Relaxed point defects in Y4Ni2GaGe4 (C2/m)

Each is one defect in a periodic cell, named by the atoms that it adds and removes. Nearby atoms may have rearranged, and its site needn't be the most stable one. Unless it was free, the lattice is the bulk crystal's, which may come from another functional.

One Y vacancy (Ga6Ge24Ni12Y23), relaxed in r2SCAN:
65
Lattice="5.4875 -6.3252 6.6157 5.4875 6.3252 6.6157 -26.2974 0 -13.3131" pbc="T T T"
Ge -23.688 0 -11.414
Y -21.381 0 -9.314
Y -18.388 0 -7.102
Ga -20.77 -2.112 -6.703
Ga -20.77 2.112 -6.703
Y -15.588 -2.087 -6.29
Y -15.588 2.087 -6.29
Ge -18.245 -2.095 -4.864
Ge -18.245 2.095 -4.864
Ge -10.556 0 -4.831
Ge -14.907 -4.314 -4.565
Ge -14.907 4.314 -4.565
Ge -14.843 0 -4.45
Ni -17.196 0 -4.369
Ni -17.243 -4.176 -4.311
Ni -17.243 4.176 -4.311
Y -12.605 -2.115 -4.122
Y -12.605 2.115 -4.122
Y -15.871 -2.119 -2.634
Y -15.871 2.119 -2.634
Ni -11.296 -4.221 -2.352
Ni -11.245 0 -2.447
Y -8.253 0 -2.437
Ni -11.296 4.221 -2.352
Ge -13.654 -4.196 -2.303
Ge -13.614 0 -2.281
Ge -13.654 4.196 -2.303
Ge -10.234 -2.112 -1.953
Ge -10.234 2.112 -1.953
Y -12.775 -2.043 -0.439
Y -5.203 0 -0.403
Y -12.775 2.043 -0.439
Ga -15.287 0 -0.069
Ga -7.694 -2.069 -0.017
Ga -7.694 2.069 -0.017
Y -2.438 -2.121 0.379
Y -2.438 2.121 0.379
Ge -5.082 -2.118 1.84
Ge -5.082 2.118 1.84
Ge -1.696 -4.237 2.22
Ge -1.696 0 2.184
Ge -1.696 4.237 2.22
Ni -4.043 -4.232 2.272
Ni -4.049 0 2.277
Ni -4.043 4.232 2.272
Y -7.154 0 2.447
Y 0.554 -2.113 2.54
Y 0.554 2.113 2.54
Y -2.725 -2.113 4.038
Y -2.725 2.113 4.038
Ni 1.887 -4.211 4.279
Ni 1.864 0 4.285
Ni 1.887 4.211 4.279
Ge -0.473 -4.211 4.397
Ge -0.484 0 4.369
Ge -0.473 4.211 4.397
Ge -4.762 0 4.692
Ge 2.91 -2.103 4.793
Ge 2.91 2.103 4.793
Y 0.284 -2.091 6.199
Y 0.284 2.091 6.199
Ga -2.169 0 6.57
Y 3.079 0 6.993
Y 6.034 0 9.175
Ge 8.403 0 11.371

One Ni vacancy (Ga6Ge24Ni11Y24), relaxed in r2SCAN:
65
Lattice="5.4875 -6.3252 6.6157 5.4875 6.3252 6.6157 -26.2974 0 -13.3131" pbc="T T T"
Ga -26.198 0 -13.247
Ge -23.74 0 -11.594
Y -21.428 0 -9.284
Y -18.392 0 -7.075
Y -15.603 -2.09 -6.282
Y -15.603 2.09 -6.282
Ge -10.597 0 -4.88
Ge -18.225 -2.106 -4.818
Ge -18.225 2.106 -4.818
Ge -14.862 -4.214 -4.476
Ge -14.813 0 -4.466
Ge -14.862 4.214 -4.476
Ni -17.17 0 -4.402
Ni -17.231 -4.237 -4.331
Ni -17.231 4.237 -4.331
Y -12.591 -2.126 -4.112
Y -12.591 2.126 -4.112
Y -15.876 -2.083 -2.632
Y -8.218 0 -2.61
Y -15.876 2.083 -2.632
Ni -11.221 0 -2.444
Ge -13.651 -4.225 -2.286
Ni -11.294 -4.215 -2.348
Ge -13.588 0 -2.283
Ge -13.651 4.225 -2.286
Ni -11.294 4.215 -2.348
Ge -10.225 -2.115 -1.885
Ge -10.225 2.115 -1.885
Y -12.869 -2.133 -0.465
Y -12.869 2.133 -0.465
Y -5.215 0 -0.41
Ga -7.71 -2.105 -0.069
Ga -7.71 2.105 -0.069
Y -10.129 0 0.318
Y -2.412 -2.051 0.402
Y -2.412 2.051 0.402
Ge -5.068 -2.096 1.848
Ge -5.068 2.096 1.848
Ge -1.694 -4.216 2.173
Ge -1.694 4.216 2.173
Ni -4.06 -4.225 2.307
Ni -4.016 0 2.289
Ge -1.644 0 2.275
Ni -4.06 4.225 2.307
Y -7.117 0 2.503
Y 0.601 -2.088 2.605
Y 0.601 2.088 2.605
Y -2.722 -2.098 4.048
Y -2.722 2.098 4.048
Ni 1.879 -4.198 4.323
Ni 1.879 4.198 4.323
Ge -0.486 -4.231 4.365
Ge -0.486 4.231 4.365
Ge -0.409 0 4.476
Ge -4.768 0 4.704
Ge 2.959 -2.109 4.827
Ge 2.959 2.109 4.827
Y 0.266 -2.195 6.228
Y 0.266 2.195 6.228
Ga 5.417 -2.122 6.566
Ga -2.119 0 6.59
Ga 5.417 2.122 6.566
Y 3.01 0 6.96
Y 6.045 0 9.151
Ge 8.382 0 11.346

One Ga vacancy (Ga5Ge24Ni12Y24), relaxed in r2SCAN:
65
Lattice="5.4875 -6.3252 6.6157 5.4875 6.3252 6.6157 -26.2974 0 -13.3131" pbc="T T T"
Ge -23.695 0 -11.427
Y -21.37 0 -9.266
Y -18.412 0 -7.076
Ga -13.149 0 -6.657
Y -15.609 -2.109 -6.292
Y -15.609 2.109 -6.292
Ge -18.25 -2.115 -4.838
Ge -10.547 0 -4.827
Ge -18.25 2.115 -4.838
Ge -14.821 -4.206 -4.475
Ge -14.818 0 -4.496
Ge -14.821 4.206 -4.475
Ni -17.173 -4.2 -4.377
Ni -17.189 0 -4.436
Ni -17.173 4.2 -4.377
Y -12.594 -2.093 -4.118
Y -12.594 2.093 -4.118
Y -15.892 -2.087 -2.667
Y -15.892 2.087 -2.667
Y -8.212 0 -2.584
Ni -11.257 -4.218 -2.394
Ni -11.255 0 -2.404
Ni -11.257 4.218 -2.394
Ge -13.613 -4.207 -2.283
Ge -13.651 0 -2.283
Ge -13.613 4.207 -2.283
Ge -10.235 -2.109 -1.887
Ge -10.235 2.109 -1.887
Y -12.87 -2.062 -0.463
Y -12.87 2.062 -0.463
Y -5.218 0 -0.417
Ga -7.661 -2.119 -0.041
Ga -7.661 2.119 -0.041
Y -10.104 0 0.335
Y -2.453 -2.062 0.381
Y -2.453 2.062 0.381
Ge -5.087 -2.109 1.805
Ge -5.087 2.109 1.805
Ge -1.709 -4.207 2.201
Ge -1.671 0 2.201
Ge -1.709 4.207 2.201
Ni -4.066 -4.218 2.313
Ni -4.067 0 2.322
Ni -4.066 4.218 2.313
Y -7.11 0 2.502
Y 0.569 -2.087 2.585
Y 0.569 2.087 2.585
Y -2.729 -2.093 4.036
Y -2.729 2.093 4.036
Ni 1.85 -4.2 4.296
Ni 1.85 4.2 4.296
Ge -0.501 -4.206 4.394
Ge -0.504 0 4.414
Ni 1.866 0 4.354
Ge -0.501 4.206 4.394
Ge -4.775 0 4.746
Ge 2.928 -2.115 4.756
Ge 2.928 2.115 4.756
Y 0.287 -2.109 6.21
Y 0.287 2.109 6.21
Ga 5.487 -2.273 6.616
Ga 5.487 2.273 6.616
Y 3.09 0 6.994
Y 6.047 0 9.184
Ge 8.372 0 11.345

One Ge vacancy (Ga6Ge23Ni12Y24), relaxed in r2SCAN:
65
Lattice="5.4875 -6.3252 6.6157 5.4875 6.3252 6.6157 -26.2974 0 -13.3131" pbc="T T T"
Ge -23.715 0 -11.49
Y -21.345 0 -9.232
Y -18.369 0 -7.063
Y -15.631 -2.143 -6.287
Y -15.631 2.143 -6.287
Ge -18.269 -2.125 -4.843
Ge -10.55 0 -4.759
Ge -18.269 2.125 -4.843
Ge -14.838 -4.219 -4.452
Ge -14.828 0 -4.537
Ge -14.838 4.219 -4.452
Ni -17.194 -4.228 -4.365
Ni -17.206 0 -4.391
Ni -17.194 4.228 -4.365
Y -12.597 -2.106 -4.103
Y -12.597 2.106 -4.103
Y -15.896 -2.101 -2.653
Y -15.896 2.101 -2.653
Y -8.216 0 -2.589
Ni -11.283 -4.21 -2.372
Ni -11.283 4.21 -2.372
Ge -13.636 -4.21 -2.257
Ge -13.657 0 -2.3
Ni -11.299 0 -2.336
Ge -13.636 4.21 -2.257
Ge -10.243 -2.101 -1.916
Ge -10.243 2.101 -1.916
Y -12.89 -2.081 -0.464
Y -12.89 2.081 -0.464
Y -5.217 0 -0.422
Ga -7.622 -2.141 -0.009
Ga -0.099 0 -0.046
Ga -7.622 2.141 -0.009
Y -10.096 0 0.332
Y -2.453 -2.095 0.398
Y -2.453 2.095 0.398
Ge -5.108 -2.113 1.796
Ge -5.108 2.113 1.796
Ge -1.678 -4.214 2.203
Ni -4.004 0 2.25
Ge -1.678 4.214 2.203
Ni -4.044 -4.204 2.253
Ge -1.617 0 2.306
Ni -4.044 4.204 2.253
Y -7.091 0 2.525
Y 0.569 -2.04 2.577
Y 0.569 2.04 2.577
Y -2.766 -2.099 4.016
Y -2.766 2.099 4.016
Ni 2.019 0 4.211
Ni 1.871 -4.229 4.309
Ni 1.871 4.229 4.309
Ge -0.481 -4.143 4.407
Ge -0.481 4.143 4.407
Ge -4.765 0 4.711
Ge 2.89 -2.12 4.772
Ge 2.89 2.12 4.772
Y 0.244 -1.953 6.181
Y 0.244 1.953 6.181
Ga -2.239 0 6.495
Ga 5.527 -2.128 6.676
Ga 5.527 2.128 6.676
Y 3.065 0 6.992
Y 6.038 0 9.202
Ge 8.415 0 11.374
